Relaxed surfaces of V3Mo3C5 (Cm)

Miller indices refer to the conventional cell with roughly a = 5.2 Å, b = 9.0 Å, c = 5.2 Å, beta = 109.5°. A slab's termination, or an adsorbate's site, needn't be the most stable one. Unless it was free, the lattice is the bulk crystal's, which may come from another functional.

A (131) slab (25 C, 15 Mo and 15 V atoms), relaxed in r2SCAN with the first 11 atoms held:
55
Lattice="6.717 0 0 -2.6732 8.0824 0 0 0 23.3434" pbc="T T F"
Mo -0.956 6.4 11.541
Mo 3.181 0.875 11.592
C 5.137 1.632 11.57
V 0.26 2.265 11.589
C -0.182 4.343 11.622
V 1.74 5.244 11.587
C 1.152 7.056 11.577
C 1.035 0.357 11.673
Mo 4.525 3.743 11.659
C 3.724 5.743 11.667
V 3.16 7.721 11.802
C 3.86 5.692 7.249
C 1.083 0.322 7.276
C 5.08 1.731 7.313
C 2.403 3.038 7.284
C 1.025 7.052 7.313
V 3.149 0.985 7.535
Mo 0.434 2.214 7.526
V 4.286 3.624 7.491
Mo 1.88 5.142 7.527
V -1.013 6.573 7.516
Mo 3.071 7.755 7.502
C 4.471 3.695 9.449
C -0.906 6.377 9.445
Mo 1.11 0.377 9.546
C 3.145 0.974 9.463
V 5.057 1.823 9.49
C 0.345 2.371 9.53
Mo 2.394 3.041 9.455
C 1.713 5.092 9.527
Mo 3.816 5.66 9.503
V 0.967 7.014 9.46
V -0.234 4.365 9.67
V 1.09 0.487 13.699
Mo 5.082 1.696 13.675
C 0.496 2.351 13.716
Mo -0.17 4.295 13.733
C 1.796 5 13.717
V 3.654 5.624 13.689
C 3.054 1.011 13.786
C 4.41 3.735 13.787
Mo 1.124 7.074 13.784
C 3.178 7.691 13.754
V 2.49 3.003 13.874
V 2.968 0.875 15.727
V 4.458 3.87 15.707
Mo 3.247 7.594 15.707
Mo 0.558 2.401 15.757
Mo 1.723 5.068 15.754
V -0.834 6.357 15.835
C 1.111 0.3 15.947
C 2.56 2.958 15.921
C 3.88 5.702 15.879
C -0.29 4.352 16.039
C 1.101 7.119 16.021

A (10-1) slab (25 C, 15 Mo and 15 V atoms), relaxed in r2SCAN with the first 11 atoms held:
55
Lattice="5.9909 0 0 0 9.0512 0 0 0 23.4366" pbc="T T F"
Mo 1.428 0 11.546
C 5.927 1.472 11.645
C 5.927 7.58 11.645
C 3.035 1.504 11.736
Mo 1.439 2.934 11.713
V 4.569 2.866 11.662
C 5.899 4.526 11.667
Mo 1.439 6.117 11.713
V 4.569 6.185 11.662
C 3.035 7.547 11.736
V 4.415 0 11.89
C 2.953 1.496 7.341
C 2.912 4.526 7.315
C 2.953 7.555 7.341
C 0.027 1.562 7.395
C 0.027 7.489 7.395
V 1.417 0 7.608
Mo 4.458 0 7.572
V 1.593 2.886 7.567
Mo 4.422 2.925 7.594
Mo 4.422 6.126 7.594
V 1.593 6.165 7.567
C 1.415 0 9.499
V 0.056 1.623 9.54
C 1.48 3.009 9.521
Mo 2.968 4.526 9.474
C 1.48 6.042 9.521
V 0.056 7.428 9.54
Mo 3.016 1.5 9.586
C 4.55 3.018 9.6
C 4.55 6.033 9.6
Mo 3.016 7.552 9.586
V 5.97 4.526 9.762
Mo 5.967 4.526 13.677
C 4.399 0 13.83
Mo 5.982 1.539 13.84
V 3.043 1.624 13.776
C 4.446 3.028 13.813
C 4.446 6.023 13.813
V 3.043 7.427 13.776
Mo 5.982 7.512 13.84
C 1.544 3.015 13.861
C 1.544 6.036 13.861
V 2.928 4.526 13.972
Mo 4.434 0 15.781
V 1.571 2.863 15.796
Mo 4.392 2.934 15.829
Mo 4.392 6.118 15.829
V 1.571 6.188 15.796
V 1.381 0 15.871
C 2.913 1.487 15.976
C 2.892 4.526 16.026
C 2.913 7.564 15.976
C 0.02 1.56 16.075
C 0.02 7.491 16.075
